Relaxed structures: Immm Ti3B4(001) on F-43m YNiBi(110)

6 cells of Ti3B4(001) on 2 of YNiBi(110), with [010] along [001]; the film is strained by −0.1% and −1.2% in the plane and +0.5% along its normal. The learned potential PET-MAD placed the film on the substrate, for up to three pairs of terminations. DFT then relaxed up to 6 Å on each side of the interface, with the rest of the substrate held and the rest of the film rigid, and the same atoms of each slab alone.

The interface (48 B, 20 Bi, 20 Ni, 36 Ti and 20 Y atoms), relaxed in r2SCAN+rVV10:
144
Lattice="0 6.4275 0 -9.0898 0 0 0 0 48" pbc="T T F"
Bi -6.817 0.04 6.529
Bi -2.272 0.04 6.529
Y -6.82 3.206 6.7
Y -2.275 3.206 6.7
Ni -4.548 1.529 6.854
Ni -0.004 1.529 6.854
Bi -4.548 3.231 8.937
Bi -0.003 3.231 8.937
Ni -6.818 4.821 8.907
Ni -2.273 4.821 8.907
Y -4.546 6.426 8.917
Y -0.001 6.426 8.917
Bi -6.817 0 11.214
Bi -2.272 0 11.214
Ni -4.545 1.607 11.214
Ni 0 1.607 11.214
Y -6.817 3.214 11.214
Y -2.272 3.214 11.214
Y -4.545 0 13.487
Y 0 0 13.487
Bi -4.545 3.214 13.487
Bi 0 3.214 13.487
Ni -6.817 4.821 13.487
Ni -2.272 4.821 13.487
Bi -6.817 0 15.759
Bi -2.272 0 15.759
Ni -4.545 1.607 15.759
Ni 0 1.607 15.759
Y -6.817 3.214 15.759
Y -2.272 3.214 15.759
Y -4.545 0 18.032
Y 0 0 18.032
Bi -4.545 3.214 18.032
Bi 0 3.214 18.032
Ni -6.817 4.821 18.032
Ni -2.272 4.821 18.032
Bi -6.817 0 20.304
Bi -2.272 0 20.304
Ni -4.545 1.607 20.304
Ni 0 1.607 20.304
Y -6.817 3.214 20.304
Y -2.272 3.214 20.304
Bi -4.512 3.211 22.59
Bi -0.033 3.211 22.59
Ni -6.817 4.807 22.553
Ni -2.272 4.796 22.591
Y -4.54 6.42 22.559
Y -0.004 6.42 22.559
Bi -2.272 0.036 24.805
Ni -9.076 1.601 24.825
Ni -4.559 1.6 24.825
Y -6.817 3.193 24.777
Bi -6.817 6.41 24.799
Y -2.272 3.255 25.034
Ni -6.816 4.873 27.088
Y -9.081 6.356 27.067
Y -4.553 6.355 27.067
Bi -8.878 3.06 27.214
Bi -4.757 3.059 27.213
Ni -2.273 3.399 28.229
Ti -6.818 1.714 29.543
Ti -6.818 4.861 29.552
Ti -3.765 1.706 29.66
Ti -0.782 1.706 29.66
Ti -3.763 4.852 29.673
Ti -0.784 4.852 29.673
B -8.353 0.071 30.324
B -5.284 0.071 30.324
B -2.274 0.07 30.424
B -8.33 3.282 30.435
B -5.307 3.282 30.435
B -2.274 3.278 30.397
B -6.818 0.076 31.199
B -3.794 0.072 31.28
B -0.753 0.072 31.28
B -6.818 3.277 31.275
B -3.794 3.276 31.3
B -0.753 3.276 31.299
Ti -8.328 1.67 32.145
Ti -5.309 1.67 32.145
Ti -8.329 4.894 32.146
Ti -5.308 4.894 32.147
Ti -2.273 1.668 32.167
Ti -2.273 4.896 32.166
B -6.818 0.07 33.018
B -3.795 0.07 33.047
B -0.752 0.07 33.047
B -6.818 3.28 33.047
B -3.787 3.28 33.055
B -0.76 3.28 33.055
B -8.328 0.068 33.959
B -5.309 0.068 33.959
B -2.273 0.068 33.971
B -8.332 3.281 33.969
B -5.305 3.281 33.969
B -2.273 3.281 33.978
Ti -6.818 1.675 34.698
Ti -3.788 1.675 34.698
Ti -0.758 1.675 34.698
Ti -6.818 4.888 34.698
Ti -3.788 4.888 34.698
Ti -0.758 4.888 34.698
Ti -8.333 0.068 36.473
Ti -5.303 0.068 36.473
Ti -2.273 0.068 36.473
Ti -8.333 3.281 36.473
Ti -5.303 3.281 36.473
Ti -2.273 3.281 36.473
B -6.82 1.675 37.201
B -3.79 1.675 37.201
B -0.76 1.675 37.201
B -6.82 4.889 37.201
B -3.79 4.889 37.201
B -0.76 4.889 37.201
B -8.335 1.675 38.116
B -5.305 1.675 38.116
B -2.275 1.675 38.116
B -8.335 4.889 38.116
B -5.305 4.889 38.116
B -2.275 4.889 38.116
Ti -6.82 0.068 39.015
Ti -3.79 0.068 39.015
Ti -0.76 0.068 39.015
Ti -6.82 3.282 39.015
Ti -3.79 3.282 39.015
Ti -0.76 3.282 39.015
B -8.336 1.675 39.888
B -5.306 1.675 39.888
B -2.276 1.675 39.888
B -8.336 4.888 39.888
B -5.306 4.888 39.888
B -2.276 4.888 39.888
B -6.821 1.675 40.815
B -3.791 1.675 40.815
B -0.761 1.675 40.815
B -6.821 4.889 40.815
B -3.791 4.889 40.815
B -0.761 4.889 40.815
Ti -8.336 0.071 41.496
Ti -5.306 0.071 41.496
Ti -2.276 0.071 41.496
Ti -8.336 3.284 41.496
Ti -5.306 3.284 41.496
Ti -2.276 3.284 41.496

The strained slab of Immm Ti3B4(001) alone (48 B and 36 Ti atoms), relaxed in r2SCAN+rVV10:
84
Lattice="0 6.4275 0 -9.0898 0 0 0 0 25.6" pbc="T T F"
Ti -6.817 1.667 6.888
Ti -3.787 1.667 6.887
Ti -0.757 1.667 6.887
Ti -6.817 4.88 6.888
Ti -3.787 4.88 6.887
Ti -0.757 4.88 6.888
B -8.332 0.06 7.593
B -5.302 0.06 7.593
B -2.272 0.06 7.593
B -8.332 3.274 7.593
B -5.302 3.274 7.593
B -2.272 3.274 7.593
B -6.817 0.06 8.493
B -3.787 0.06 8.493
B -0.757 0.06 8.493
B -6.817 3.273 8.493
B -3.787 3.273 8.493
B -0.757 3.274 8.493
Ti -8.332 1.667 9.373
Ti -5.302 1.667 9.373
Ti -2.272 1.667 9.373
Ti -8.332 4.88 9.373
Ti -5.302 4.88 9.373
Ti -2.272 4.88 9.373
B -6.817 0.06 10.267
B -3.787 0.06 10.267
B -0.757 0.06 10.267
B -6.817 3.273 10.267
B -3.787 3.273 10.267
B -0.757 3.274 10.267
B -8.332 0.06 11.188
B -5.302 0.06 11.188
B -2.272 0.06 11.188
B -8.332 3.274 11.188
B -5.302 3.273 11.188
B -2.272 3.274 11.188
Ti -6.817 1.667 11.913
Ti -3.787 1.667 11.913
Ti -0.757 1.667 11.913
Ti -6.817 4.88 11.913
Ti -3.787 4.88 11.913
Ti -0.757 4.88 11.913
Ti -8.332 0.06 13.688
Ti -5.302 0.06 13.688
Ti -2.272 0.06 13.688
Ti -8.332 3.273 13.688
Ti -5.302 3.273 13.688
Ti -2.272 3.273 13.688
B -6.818 1.667 14.416
B -3.788 1.667 14.416
B -0.758 1.667 14.416
B -6.818 4.881 14.416
B -3.788 4.881 14.416
B -0.758 4.881 14.416
B -8.333 1.667 15.331
B -5.303 1.667 15.331
B -2.273 1.667 15.331
B -8.333 4.881 15.331
B -5.303 4.881 15.331
B -2.273 4.881 15.331
Ti -6.818 0.06 16.23
Ti -3.789 0.06 16.23
Ti -0.759 0.06 16.23
Ti -6.818 3.274 16.23
Ti -3.789 3.274 16.23
Ti -0.759 3.274 16.23
B -8.334 1.667 17.103
B -5.304 1.667 17.103
B -2.274 1.667 17.103
B -8.334 4.88 17.103
B -5.304 4.88 17.103
B -2.274 4.88 17.103
B -6.819 1.667 18.03
B -3.789 1.667 18.03
B -0.759 1.667 18.03
B -6.819 4.881 18.03
B -3.789 4.881 18.03
B -0.759 4.881 18.03
Ti -8.334 0.063 18.711
Ti -5.304 0.063 18.711
Ti -2.274 0.063 18.711
Ti -8.334 3.276 18.711
Ti -5.304 3.276 18.711
Ti -2.274 3.276 18.711
